Relaxed structures from a DFT study of these cases:
- a single Cu adatom on bare AlN(10-10)
- a 2-atom Cu cluster on bare AlN(10-10)
- a 3-atom Cu cluster on bare AlN(10-10)
- a 4-atom Cu cluster on bare AlN(10-10)
- a 5-atom Cu cluster on bare AlN(10-10)
- a 6-atom Cu cluster on bare AlN(10-10)

They can include metastable forms and reference structures, such as a clean host or a free molecule. Learned potentials proposed many of the starting structures, and made any amorphous part.

A slab (Al48Cu4N48), relaxed in r2SCAN+rVV10 with the first 48 atoms held:
100
Lattice="10.556 0 0 -4.6852 8.7729 0 0 0 27.4" pbc="T T F"
N 8.3 0.931 2
N 0.482 2.393 2
N 3.22 3.856 2
N 5.958 5.318 2
N -1.861 6.78 2
N 0.877 8.242 2
Al 1.306 0.851 2.201
Al 4.044 2.313 2.201
Al 6.782 3.775 2.201
Al -1.037 5.237 2.201
Al 1.701 6.699 2.201
Al 4.439 8.161 2.201
Al 6.656 0.716 2.763
N 3.024 0.928 2.84
Al -1.162 2.178 2.763
N 5.762 2.39 2.84
Al 1.576 3.64 2.763
N -2.057 3.853 2.84
Al 4.313 5.102 2.763
N 0.681 5.315 2.84
Al -3.505 6.564 2.763
N 3.419 6.777 2.84
Al -0.767 8.026 2.763
N -4.399 8.239 2.84
N 6.92 0.221 4.64
N -0.898 1.683 4.64
N 1.84 3.146 4.64
N 4.577 4.608 4.64
N -3.241 6.07 4.64
N -0.503 7.532 4.64
Al -0.01 0.019 4.68
Al 2.728 1.482 4.68
Al 5.466 2.944 4.68
Al -2.352 4.406 4.68
Al 0.386 5.868 4.68
Al 3.124 7.33 4.68
Al 5.277 0.003 5.512
N 1.644 0.218 5.535
Al 8.015 1.465 5.512
N 4.381 1.681 5.535
Al 0.197 2.927 5.512
N 7.119 3.143 5.535
Al 2.935 4.389 5.512
N -0.699 4.605 5.535
Al 5.672 5.852 5.512
N 2.039 6.067 5.535
Al -2.146 7.314 5.512
N 4.776 7.529 5.535
Al 1.373 0.73 7.35
N 8.29 0.95 7.329
Al 4.105 2.206 7.342
N 0.476 2.411 7.312
Al 6.841 3.663 7.343
N 3.217 3.882 7.31
Al -0.981 5.126 7.348
N 5.952 5.336 7.308
Al 1.76 6.585 7.342
N -1.883 6.797 7.334
N 0.86 8.258 7.323
Al 4.502 8.043 7.352
Al 6.641 0.732 8.175
N 3.032 0.951 8.233
Al -1.167 2.208 8.177
N 5.754 2.398 8.235
Al 1.561 3.685 8.157
N 8.484 3.869 8.226
Al 4.307 5.157 8.181
N 0.663 5.351 8.228
Al 7.01 6.586 8.219
N 3.388 6.809 8.223
Al -0.788 8.048 8.185
N -4.411 8.265 8.218
N 1.848 3.118 9.94
N 4.617 4.613 9.94
N 6.901 0.189 10.03
N -0.858 1.658 10.01
N 7.306 6.045 10.037
Al 2.71 1.454 10.079
Al 5.486 2.957 10.053
Al -2.315 4.398 10.078
Al 0.407 5.834 10.103
Al 3.148 7.269 10.104
N -0.493 7.526 10.05
Al 5.881 8.729 10.097
Al 5.196 0.141 10.683
Al 8.011 1.495 10.662
Al 0.17 3.04 10.661
Al 2.946 4.42 10.694
Al -2.229 7.412 10.682
N 1.657 0.202 10.866
N 7.178 3.061 10.867
N -0.679 4.578 10.867
N 2.043 6.023 10.918
N 4.764 7.53 10.866
N 4.372 1.722 10.967
Al 5.605 5.912 10.981
Cu 3.828 2.995 12.441
Cu 6.576 4.103 12.359
Cu 2.415 5.11 12.781
Cu 4.712 5.042 13.213

A slab (Al48Cu4N48), relaxed in r2SCAN+rVV10 with the first 48 atoms held:
100
Lattice="10.556 0 0 -4.6852 8.7729 0 0 0 27.4" pbc="T T F"
N 8.3 0.931 2
N 0.482 2.393 2
N 3.22 3.856 2
N 5.958 5.318 2
N -1.861 6.78 2
N 0.877 8.242 2
Al 1.306 0.851 2.201
Al 4.044 2.313 2.201
Al 6.782 3.775 2.201
Al -1.037 5.237 2.201
Al 1.701 6.699 2.201
Al 4.439 8.161 2.201
Al 6.656 0.716 2.763
N 3.024 0.928 2.84
Al -1.162 2.178 2.763
N 5.762 2.39 2.84
Al 1.576 3.64 2.763
N -2.057 3.853 2.84
Al 4.313 5.102 2.763
N 0.681 5.315 2.84
Al -3.505 6.564 2.763
N 3.419 6.777 2.84
Al -0.767 8.026 2.763
N -4.399 8.239 2.84
N 6.92 0.221 4.64
N -0.898 1.683 4.64
N 1.84 3.146 4.64
N 4.577 4.608 4.64
N -3.241 6.07 4.64
N -0.503 7.532 4.64
Al -0.01 0.019 4.68
Al 2.728 1.482 4.68
Al 5.466 2.944 4.68
Al -2.352 4.406 4.68
Al 0.386 5.868 4.68
Al 3.124 7.33 4.68
Al 5.277 0.003 5.512
N 1.644 0.218 5.535
Al 8.015 1.465 5.512
N 4.381 1.681 5.535
Al 0.197 2.927 5.512
N 7.119 3.143 5.535
Al 2.935 4.389 5.512
N -0.699 4.605 5.535
Al 5.672 5.852 5.512
N 2.039 6.067 5.535
Al -2.146 7.314 5.512
N 4.776 7.529 5.535
Al 1.373 0.734 7.349
N 8.298 0.954 7.325
Al 4.101 2.208 7.338
N 0.483 2.416 7.321
Al 6.84 3.667 7.34
N 3.215 3.879 7.311
Al -0.982 5.122 7.345
N 5.942 5.333 7.318
Al 1.761 6.581 7.342
N -1.888 6.794 7.333
Al 4.507 8.045 7.345
N 0.861 8.258 7.322
Al 6.645 0.735 8.163
N 3.029 0.954 8.233
Al -1.162 2.212 8.178
N 5.755 2.4 8.224
Al 1.572 3.688 8.184
N 8.48 3.869 8.231
Al 4.288 5.149 8.197
N 0.659 5.344 8.215
Al 7.006 6.584 8.215
N 3.398 6.813 8.204
Al -0.792 8.049 8.176
N -4.408 8.266 8.221
N 6.926 0.199 10.004
N -0.857 1.665 10.017
Al 5.476 2.944 10.031
N 1.868 3.135 9.986
N 4.574 4.594 9.972
N 7.298 6.035 10.048
N -0.505 7.509 10.024
Al 2.718 1.456 10.081
Al -2.313 4.395 10.083
Al 0.411 5.828 10.087
Al 3.156 7.276 10.074
Al 5.885 8.737 10.097
Al 5.234 0.073 10.664
Al 8.007 1.511 10.654
Al 0.179 3.04 10.678
Al -2.228 7.413 10.668
Al 2.899 4.485 10.832
N 2.036 6.072 10.848
N 1.662 0.202 10.868
N 4.411 1.655 10.923
N 7.164 3.073 10.878
N -0.679 4.577 10.871
Al 5.586 5.908 10.926
N 4.772 7.525 10.855
Cu 3.998 2.806 12.415
Cu 6.407 4.018 12.36
Cu 4.513 5.03 13.112
Cu 2.292 4.193 13.203

A slab (Al48Cu4N48), relaxed in r2SCAN+rVV10 with the first 48 atoms held:
100
Lattice="10.556 0 0 -4.6852 8.7729 0 0 0 27.4" pbc="T T F"
N 8.3 0.931 2
N 0.482 2.393 2
N 3.22 3.856 2
N 5.958 5.318 2
N -1.861 6.78 2
N 0.877 8.242 2
Al 1.306 0.851 2.201
Al 4.044 2.313 2.201
Al 6.782 3.775 2.201
Al -1.037 5.237 2.201
Al 1.701 6.699 2.201
Al 4.439 8.161 2.201
Al 6.656 0.716 2.763
N 3.024 0.928 2.84
Al -1.162 2.178 2.763
N 5.762 2.39 2.84
Al 1.576 3.64 2.763
N -2.057 3.853 2.84
Al 4.313 5.102 2.763
N 0.681 5.315 2.84
Al -3.505 6.564 2.763
N 3.419 6.777 2.84
Al -0.767 8.026 2.763
N -4.399 8.239 2.84
N 6.92 0.221 4.64
N -0.898 1.683 4.64
N 1.84 3.146 4.64
N 4.577 4.608 4.64
N -3.241 6.07 4.64
N -0.503 7.532 4.64
Al -0.01 0.019 4.68
Al 2.728 1.482 4.68
Al 5.466 2.944 4.68
Al -2.352 4.406 4.68
Al 0.386 5.868 4.68
Al 3.124 7.33 4.68
Al 5.277 0.003 5.512
N 1.644 0.218 5.535
Al 8.015 1.465 5.512
N 4.381 1.681 5.535
Al 0.197 2.927 5.512
N 7.119 3.143 5.535
Al 2.935 4.389 5.512
N -0.699 4.605 5.535
Al 5.672 5.852 5.512
N 2.039 6.067 5.535
Al -2.146 7.314 5.512
N 4.776 7.529 5.535
Al 1.366 0.744 7.333
N 8.29 0.95 7.31
Al 4.104 2.197 7.348
N 0.473 2.412 7.311
Al 6.838 3.655 7.344
N 3.193 3.869 7.34
Al -0.968 5.124 7.344
N 5.937 5.332 7.323
Al 1.764 6.585 7.348
N -1.861 6.804 7.323
Al 4.494 8.052 7.333
N 0.881 8.272 7.34
Al 6.666 0.766 8.22
N 3.002 0.949 8.229
Al -1.189 2.229 8.169
N 5.743 2.413 8.222
Al 1.529 3.66 8.221
N -2.078 3.892 8.194
Al 4.288 5.126 8.188
N 0.673 5.342 8.222
Al -3.514 6.58 8.166
N 3.414 6.806 8.229
Al -0.773 8.061 8.187
N -4.402 8.245 8.197
N -0.886 1.662 9.915
Al -0.009 0.02 9.983
N 4.577 4.566 10.031
N -3.226 6.042 9.998
N -0.469 7.51 10.03
N 6.973 0.228 10.073
Al 2.767 1.484 10.075
Al 5.502 2.89 10.099
N 1.804 3.106 10.075
Al -2.322 4.35 10.067
Al 0.41 5.808 10.099
Al 3.099 7.3 10.074
Al 5.245 0.12 10.677
Al 2.855 4.482 10.678
Al 5.652 5.883 10.69
Al -2.16 7.348 10.69
N 1.676 0.165 10.813
N 7.133 3.135 10.842
N -0.701 4.59 10.841
N 4.803 7.474 10.812
Al 8.059 1.591 10.882
N 4.391 1.652 10.872
Al 0.068 2.962 10.886
N 2.056 6.044 10.872
Cu 1.146 0.355 12.601
Cu 4.943 8.015 12.602
Cu -0.87 1.636 12.965
Cu -4.642 8.69 14.579

A slab (Al48Cu4N48), relaxed in r2SCAN+rVV10 with the first 48 atoms held:
100
Lattice="10.556 0 0 -4.6852 8.7729 0 0 0 27.4" pbc="T T F"
N 8.3 0.931 2
N 0.482 2.393 2
N 3.22 3.856 2
N 5.958 5.318 2
N -1.861 6.78 2
N 0.877 8.242 2
Al 1.306 0.851 2.201
Al 4.044 2.313 2.201
Al 6.782 3.775 2.201
Al -1.037 5.237 2.201
Al 1.701 6.699 2.201
Al 4.439 8.161 2.201
Al 6.656 0.716 2.763
N 3.024 0.928 2.84
Al -1.162 2.178 2.763
N 5.762 2.39 2.84
Al 1.576 3.64 2.763
N -2.057 3.853 2.84
Al 4.313 5.102 2.763
N 0.681 5.315 2.84
Al -3.505 6.564 2.763
N 3.419 6.777 2.84
Al -0.767 8.026 2.763
N -4.399 8.239 2.84
N 6.92 0.221 4.64
N -0.898 1.683 4.64
N 1.84 3.146 4.64
N 4.577 4.608 4.64
N -3.241 6.07 4.64
N -0.503 7.532 4.64
Al -0.01 0.019 4.68
Al 2.728 1.482 4.68
Al 5.466 2.944 4.68
Al -2.352 4.406 4.68
Al 0.386 5.868 4.68
Al 3.124 7.33 4.68
Al 5.277 0.003 5.512
N 1.644 0.218 5.535
Al 8.015 1.465 5.512
N 4.381 1.681 5.535
Al 0.197 2.927 5.512
N 7.119 3.143 5.535
Al 2.935 4.389 5.512
N -0.699 4.605 5.535
Al 5.672 5.852 5.512
N 2.039 6.067 5.535
Al -2.146 7.314 5.512
N 4.776 7.529 5.535
Al 1.361 0.733 7.333
N 8.28 0.948 7.34
Al 4.111 2.202 7.333
N 0.466 2.408 7.324
Al 6.844 3.661 7.347
N 3.216 3.877 7.324
Al -0.978 5.125 7.344
N 5.954 5.344 7.34
Al 1.762 6.588 7.344
N -1.875 6.797 7.311
Al 4.499 8.046 7.348
N 0.871 8.263 7.311
Al 6.622 0.729 8.217
N 3.011 0.952 8.194
Al 9.368 2.216 8.187
N 5.746 2.409 8.223
Al 1.554 3.68 8.167
N 8.482 3.882 8.226
Al 4.296 5.145 8.187
N 0.671 5.333 8.201
Al -3.497 6.599 8.217
N 3.404 6.808 8.227
Al -0.781 8.052 8.168
N -4.406 8.262 8.223
N -0.487 7.502 9.922
Al 2.743 1.454 9.996
N 9.668 1.653 10.031
N 1.856 3.115 9.998
N 4.596 4.583 10.033
N 6.898 0.187 10.07
Al 5.516 2.926 10.064
Al -2.331 4.379 10.11
Al 0.401 5.838 10.068
N -3.201 6.069 10.071
Al 3.134 7.297 10.11
Al 5.848 8.741 10.064
Al 7.945 1.565 10.676
Al 0.145 3.038 10.677
Al 2.872 4.495 10.678
Al 5.629 5.966 10.677
N 1.654 0.184 10.801
N 4.404 1.651 10.801
N -0.677 4.584 10.849
N 2.043 6.038 10.849
N 7.133 3.12 10.872
Al -2.076 7.356 10.869
N 4.787 7.505 10.873
Al 0.519 8.741 10.867
Cu 1.936 0.46 12.637
Cu 4.016 1.573 12.636
Cu -0.729 7.954 13.036
Cu 2.968 1.036 14.604

A slab (Al48Cu4N48), relaxed in PBEsol with the first 48 atoms held:
100
Lattice="10.556 0 0 -4.6852 8.7729 0 0 0 27.4" pbc="T T F"
N 8.3 0.931 2
N 0.482 2.393 2
N 3.22 3.856 2
N 5.958 5.318 2
N -1.861 6.78 2
N 0.877 8.242 2
Al 1.306 0.851 2.201
Al 4.044 2.313 2.201
Al 6.782 3.775 2.201
Al -1.037 5.237 2.201
Al 1.701 6.699 2.201
Al 4.439 8.161 2.201
Al 6.656 0.716 2.763
N 3.024 0.928 2.84
Al -1.162 2.178 2.763
N 5.762 2.39 2.84
Al 1.576 3.64 2.763
N -2.057 3.853 2.84
Al 4.313 5.102 2.763
N 0.681 5.315 2.84
Al -3.505 6.564 2.763
N 3.419 6.777 2.84
Al -0.767 8.026 2.763
N -4.399 8.239 2.84
N 6.92 0.221 4.64
N -0.898 1.683 4.64
N 1.84 3.146 4.64
N 4.577 4.608 4.64
N -3.241 6.07 4.64
N -0.503 7.532 4.64
Al -0.01 0.019 4.68
Al 2.728 1.482 4.68
Al 5.466 2.944 4.68
Al -2.352 4.406 4.68
Al 0.386 5.868 4.68
Al 3.124 7.33 4.68
Al 5.277 0.003 5.512
N 1.644 0.218 5.535
Al 8.015 1.465 5.512
N 4.381 1.681 5.535
Al 0.197 2.927 5.512
N 7.119 3.143 5.535
Al 2.935 4.389 5.512
N -0.699 4.605 5.535
Al 5.672 5.852 5.512
N 2.039 6.067 5.535
Al -2.146 7.314 5.512
N 4.776 7.529 5.535
N 8.291 0.951 7.333
Al 4.107 2.205 7.35
N 0.476 2.412 7.314
N 3.218 3.884 7.313
N 5.953 5.336 7.31
Al 1.759 6.584 7.347
N -1.885 6.797 7.339
N 0.859 8.258 7.327
Al 1.375 0.729 7.356
Al 6.841 3.661 7.351
Al -0.982 5.125 7.355
Al 4.503 8.042 7.358
Al 6.641 0.73 8.188
N 3.032 0.952 8.248
Al -1.166 2.208 8.19
Al 1.561 3.684 8.164
N 8.482 3.871 8.242
Al 4.308 5.157 8.188
N 0.662 5.353 8.242
Al 7.01 6.583 8.23
N 3.386 6.81 8.237
Al -0.788 8.046 8.196
N -4.411 8.265 8.231
N 5.754 2.399 8.252
N 1.849 3.119 9.949
N 4.623 4.619 9.95
N 6.899 0.183 10.042
N -0.85 1.659 10.022
Al 2.711 1.453 10.097
Al 5.491 2.957 10.077
Al -2.316 4.394 10.1
Al 0.408 5.833 10.119
N 7.298 6.042 10.053
Al 3.148 7.265 10.12
N -0.493 7.525 10.062
Al 5.885 8.728 10.11
Al 5.193 0.145 10.699
Al 8.02 1.482 10.682
Al 0.172 3.046 10.68
Al 2.949 4.42 10.704
Al -2.23 7.411 10.697
N 1.656 0.206 10.901
N 7.185 3.052 10.902
N -0.683 4.587 10.902
N 4.758 7.544 10.901
N 4.367 1.728 11.005
Al 5.599 5.918 11.007
N 2.04 6.026 10.957
Cu 3.835 3.001 12.443
Cu 6.555 4.091 12.359
Cu 2.412 5.11 12.784
Cu 4.704 5.045 13.228

A slab (Al48Cu4N48), relaxed in rev-vdW-DF2 with the first 48 atoms held:
100
Lattice="10.556 0 0 -4.6852 8.7729 0 0 0 27.4" pbc="T T F"
N 8.3 0.931 2
N 0.482 2.393 2
N 3.22 3.856 2
N 5.958 5.318 2
N -1.861 6.78 2
N 0.877 8.242 2
Al 1.306 0.851 2.201
Al 4.044 2.313 2.201
Al 6.782 3.775 2.201
Al -1.037 5.237 2.201
Al 1.701 6.699 2.201
Al 4.439 8.161 2.201
Al 6.656 0.716 2.763
N 3.024 0.928 2.84
Al -1.162 2.178 2.763
N 5.762 2.39 2.84
Al 1.576 3.64 2.763
N -2.057 3.853 2.84
Al 4.313 5.102 2.763
N 0.681 5.315 2.84
Al -3.505 6.564 2.763
N 3.419 6.777 2.84
Al -0.767 8.026 2.763
N -4.399 8.239 2.84
N 6.92 0.221 4.64
N -0.898 1.683 4.64
N 1.84 3.146 4.64
N 4.577 4.608 4.64
N -3.241 6.07 4.64
N -0.503 7.532 4.64
Al -0.01 0.019 4.68
Al 2.728 1.482 4.68
Al 5.466 2.944 4.68
Al -2.352 4.406 4.68
Al 0.386 5.868 4.68
Al 3.124 7.33 4.68
Al 5.277 0.003 5.512
N 1.644 0.218 5.535
Al 8.015 1.465 5.512
N 4.381 1.681 5.535
Al 0.197 2.927 5.512
N 7.119 3.143 5.535
Al 2.935 4.389 5.512
N -0.699 4.605 5.535
Al 5.672 5.852 5.512
N 2.039 6.067 5.535
Al -2.146 7.314 5.512
N 4.776 7.529 5.535
N 8.29 0.951 7.338
N 0.476 2.412 7.321
N 3.218 3.883 7.321
N 5.951 5.337 7.319
N -1.883 6.797 7.344
N 0.86 8.258 7.332
Al 1.374 0.728 7.362
Al 4.106 2.204 7.355
Al 6.841 3.661 7.356
Al -0.981 5.123 7.36
Al 1.761 6.582 7.354
Al 4.503 8.041 7.364
Al 6.641 0.731 8.199
Al -1.166 2.207 8.201
Al 1.562 3.682 8.181
Al 4.308 5.153 8.208
Al 7.012 6.583 8.241
Al -0.787 8.046 8.207
N -4.412 8.265 8.244
N 3.031 0.952 8.258
N 5.754 2.401 8.262
N 8.482 3.871 8.252
N 0.663 5.352 8.251
N 3.389 6.809 8.25
N -0.854 1.659 10.039
N 1.851 3.119 9.973
N 4.62 4.615 9.982
N 6.902 0.186 10.058
Al 2.714 1.45 10.111
Al 5.49 2.953 10.093
Al -2.316 4.392 10.113
Al 0.407 5.832 10.134
N 7.3 6.041 10.069
Al 3.147 7.266 10.136
N -0.494 7.523 10.078
Al 5.885 8.73 10.129
Al 5.2 0.132 10.736
Al 8.02 1.482 10.719
Al 0.174 3.038 10.715
Al 2.946 4.417 10.749
Al -2.226 7.404 10.733
N 1.659 0.203 10.917
N 7.181 3.056 10.92
N -0.681 4.582 10.918
N 4.761 7.538 10.914
N 4.371 1.72 11.017
Al 5.604 5.915 11.033
N 2.04 6.025 10.967
Cu 6.598 4.102 12.433
Cu 3.808 2.974 12.518
Cu 2.381 5.107 12.855
Cu 4.713 5.059 13.295

A slab (Al48Cu4N48), relaxed in PBEsol with the first 48 atoms held:
100
Lattice="10.556 0 0 -4.6852 8.7729 0 0 0 27.4" pbc="T T F"
N 8.3 0.931 2
N 0.482 2.393 2
N 3.22 3.856 2
N 5.958 5.318 2
N -1.861 6.78 2
N 0.877 8.242 2
Al 1.306 0.851 2.201
Al 4.044 2.313 2.201
Al 6.782 3.775 2.201
Al -1.037 5.237 2.201
Al 1.701 6.699 2.201
Al 4.439 8.161 2.201
Al 6.656 0.716 2.763
N 3.024 0.928 2.84
Al -1.162 2.178 2.763
N 5.762 2.39 2.84
Al 1.576 3.64 2.763
N -2.057 3.853 2.84
Al 4.313 5.102 2.763
N 0.681 5.315 2.84
Al -3.505 6.564 2.763
N 3.419 6.777 2.84
Al -0.767 8.026 2.763
N -4.399 8.239 2.84
N 6.92 0.221 4.64
N -0.898 1.683 4.64
N 1.84 3.146 4.64
N 4.577 4.608 4.64
N -3.241 6.07 4.64
N -0.503 7.532 4.64
Al -0.01 0.019 4.68
Al 2.728 1.482 4.68
Al 5.466 2.944 4.68
Al -2.352 4.406 4.68
Al 0.386 5.868 4.68
Al 3.124 7.33 4.68
Al 5.277 0.003 5.512
N 1.644 0.218 5.535
Al 8.015 1.465 5.512
N 4.381 1.681 5.535
Al 0.197 2.927 5.512
N 7.119 3.143 5.535
Al 2.935 4.389 5.512
N -0.699 4.605 5.535
Al 5.672 5.852 5.512
N 2.039 6.067 5.535
Al -2.146 7.314 5.512
N 4.776 7.529 5.535
Al 1.366 0.742 7.34
N 8.29 0.95 7.314
N 0.472 2.413 7.314
Al 6.838 3.654 7.349
N 3.191 3.869 7.345
Al -0.967 5.123 7.349
N 5.936 5.332 7.327
N -1.861 6.806 7.327
Al 4.495 8.052 7.34
N 0.882 8.273 7.345
Al 4.104 2.195 7.354
Al 1.765 6.583 7.354
Al 6.668 0.764 8.234
N 3.001 0.95 8.243
Al -1.189 2.228 8.178
N 5.744 2.413 8.234
Al 1.528 3.656 8.234
N -2.078 3.893 8.205
Al 4.288 5.124 8.198
N 0.672 5.343 8.234
Al -3.513 6.578 8.176
N 3.414 6.808 8.243
Al -0.772 8.06 8.198
N -4.402 8.245 8.213
N -0.887 1.663 9.926
Al -0.009 0.019 10.008
N 4.576 4.562 10.041
N -3.224 6.038 10.008
N -0.464 7.507 10.04
N 6.978 0.232 10.091
Al 2.77 1.484 10.09
Al 5.504 2.886 10.113
N 1.798 3.104 10.091
Al -2.319 4.345 10.081
Al 0.412 5.804 10.113
Al 3.098 7.296 10.09
Al 5.246 0.123 10.69
Al 2.852 4.482 10.69
Al 5.655 5.876 10.709
Al -2.156 7.342 10.709
N 1.68 0.166 10.843
N 4.799 7.47 10.843
Al 8.062 1.593 10.91
N 4.389 1.658 10.906
Al 0.064 2.959 10.912
N 7.128 3.143 10.877
N -0.704 4.598 10.877
N 2.053 6.048 10.906
Cu 1.141 0.362 12.613
Cu 4.94 8.025 12.614
Cu -0.876 1.644 12.975
Cu -4.651 8.711 14.592

A slab (Al48Cu4N48), relaxed in rev-vdW-DF2 with the first 48 atoms held:
100
Lattice="10.556 0 0 -4.6852 8.7729 0 0 0 27.4" pbc="T T F"
N 8.3 0.931 2
N 0.482 2.393 2
N 3.22 3.856 2
N 5.958 5.318 2
N -1.861 6.78 2
N 0.877 8.242 2
Al 1.306 0.851 2.201
Al 4.044 2.313 2.201
Al 6.782 3.775 2.201
Al -1.037 5.237 2.201
Al 1.701 6.699 2.201
Al 4.439 8.161 2.201
Al 6.656 0.716 2.763
N 3.024 0.928 2.84
Al -1.162 2.178 2.763
N 5.762 2.39 2.84
Al 1.576 3.64 2.763
N -2.057 3.853 2.84
Al 4.313 5.102 2.763
N 0.681 5.315 2.84
Al -3.505 6.564 2.763
N 3.419 6.777 2.84
Al -0.767 8.026 2.763
N -4.399 8.239 2.84
N 6.92 0.221 4.64
N -0.898 1.683 4.64
N 1.84 3.146 4.64
N 4.577 4.608 4.64
N -3.241 6.07 4.64
N -0.503 7.532 4.64
Al -0.01 0.019 4.68
Al 2.728 1.482 4.68
Al 5.466 2.944 4.68
Al -2.352 4.406 4.68
Al 0.386 5.868 4.68
Al 3.124 7.33 4.68
Al 5.277 0.003 5.512
N 1.644 0.218 5.535
Al 8.015 1.465 5.512
N 4.381 1.681 5.535
Al 0.197 2.927 5.512
N 7.119 3.143 5.535
Al 2.935 4.389 5.512
N -0.699 4.605 5.535
Al 5.672 5.852 5.512
N 2.039 6.067 5.535
Al -2.146 7.314 5.512
N 4.776 7.529 5.535
Al 1.366 0.742 7.346
N 8.289 0.951 7.321
N 0.472 2.413 7.321
N 3.192 3.868 7.349
N 5.936 5.332 7.332
N -1.861 6.806 7.332
Al 4.496 8.051 7.346
N 0.882 8.272 7.349
Al 4.104 2.194 7.361
Al 6.838 3.653 7.355
Al -0.967 5.122 7.355
Al 1.766 6.582 7.361
Al 6.667 0.761 8.244
Al -1.187 2.224 8.194
N 5.744 2.412 8.247
Al 1.532 3.656 8.245
N -2.077 3.891 8.219
Al 4.288 5.124 8.209
N 0.673 5.342 8.247
Al -3.513 6.579 8.186
Al -0.771 8.059 8.209
N -4.403 8.246 8.226
N 3 0.949 8.257
N 3.415 6.808 8.257
Al -0.007 0.016 10.026
N -0.887 1.663 9.953
N -3.225 6.041 10.023
N 6.976 0.23 10.109
Al 2.766 1.479 10.111
Al 5.5 2.888 10.131
N 1.801 3.104 10.109
Al -2.322 4.35 10.097
N 4.575 4.564 10.057
Al 0.413 5.808 10.131
Al 3.105 7.297 10.111
N -0.465 7.509 10.057
Al 5.248 0.117 10.729
Al 2.856 4.477 10.729
Al 5.657 5.871 10.74
Al -2.153 7.337 10.74
N 1.676 0.162 10.871
Al 8.057 1.593 10.934
N 4.389 1.655 10.926
Al 0.067 2.963 10.935
N 7.127 3.145 10.893
N -0.705 4.6 10.893
N 2.056 6.047 10.926
N 4.805 7.471 10.872
Cu 1.164 0.357 12.678
Cu 4.931 8.003 12.679
Cu -0.887 1.665 13.028
Cu -4.634 8.68 14.684

A slab (Al48Cu5N48, net moment 1 μB), relaxed in r2SCAN+rVV10 with the first 48 atoms held:
101
Lattice="10.556 0 0 -4.6852 8.7729 0 0 0 27.4" pbc="T T F"
N 8.3 0.931 2
N 0.482 2.393 2
N 3.22 3.856 2
N 5.958 5.318 2
N -1.861 6.78 2
N 0.877 8.242 2
Al 1.306 0.851 2.201
Al 4.044 2.313 2.201
Al 6.782 3.775 2.201
Al -1.037 5.237 2.201
Al 1.701 6.699 2.201
Al 4.439 8.161 2.201
Al 6.656 0.716 2.763
N 3.024 0.928 2.84
Al -1.162 2.178 2.763
N 5.762 2.39 2.84
Al 1.576 3.64 2.763
N -2.057 3.853 2.84
Al 4.313 5.102 2.763
N 0.681 5.315 2.84
Al -3.505 6.564 2.763
N 3.419 6.777 2.84
Al -0.767 8.026 2.763
N -4.399 8.239 2.84
N 6.92 0.221 4.64
N -0.898 1.683 4.64
N 1.84 3.146 4.64
N 4.577 4.608 4.64
N -3.241 6.07 4.64
N -0.503 7.532 4.64
Al -0.01 0.019 4.68
Al 2.728 1.482 4.68
Al 5.466 2.944 4.68
Al -2.352 4.406 4.68
Al 0.386 5.868 4.68
Al 3.124 7.33 4.68
Al 5.277 0.003 5.512
N 1.644 0.218 5.535
Al 8.015 1.465 5.512
N 4.381 1.681 5.535
Al 0.197 2.927 5.512
N 7.119 3.143 5.535
Al 2.935 4.389 5.512
N -0.699 4.605 5.535
Al 5.672 5.852 5.512
N 2.039 6.067 5.535
Al -2.146 7.314 5.512
N 4.776 7.529 5.535
Al 1.366 0.736 7.344
N 8.293 0.95 7.317
Al 4.107 2.199 7.346
N 0.466 2.415 7.334
Al 6.845 3.668 7.339
N 3.207 3.873 7.319
N 5.952 5.34 7.309
Al 1.754 6.587 7.334
N -1.873 6.795 7.332
Al 4.503 8.053 7.332
N 0.865 8.264 7.326
Al -0.978 5.117 7.356
Al 6.649 0.759 8.185
N 3.01 0.955 8.221
Al 9.36 2.205 8.208
N 5.762 2.418 8.211
Al 1.565 3.669 8.192
N 8.476 3.874 8.239
Al 4.31 5.133 8.175
N 0.676 5.342 8.237
Al 7.022 6.584 8.207
N 3.404 6.795 8.193
Al -0.787 8.06 8.186
N 6.139 8.259 8.211
N 6.929 0.208 9.993
N 9.652 1.665 10.023
N 1.859 3.126 10.042
N 4.608 4.594 9.954
N 7.308 6.039 10.026
Al 3.137 7.317 9.991
N -0.485 7.505 10.044
Al 0.029 0.013 10.051
Al 2.747 1.442 10.099
Al 5.491 2.907 10.055
Al 8.22 4.364 10.107
Al 0.376 5.818 10.092
Al 5.226 0.131 10.666
Al 0.134 3.022 10.677
Al 2.962 4.434 10.717
Al -2.218 7.407 10.672
N 2.071 6.025 10.842
N 4.788 7.516 10.792
N 1.655 0.191 10.857
N 4.397 1.678 10.851
N 7.141 3.078 10.94
N -0.689 4.573 10.881
Al 5.638 5.871 10.919
Al 8.012 1.443 10.953
Cu 6.365 4.12 12.386
Cu 4.14 8.211 12.471
Cu 2.618 6.309 12.621
Cu 4.874 5.711 13.289
Cu 3.487 7.266 14.509
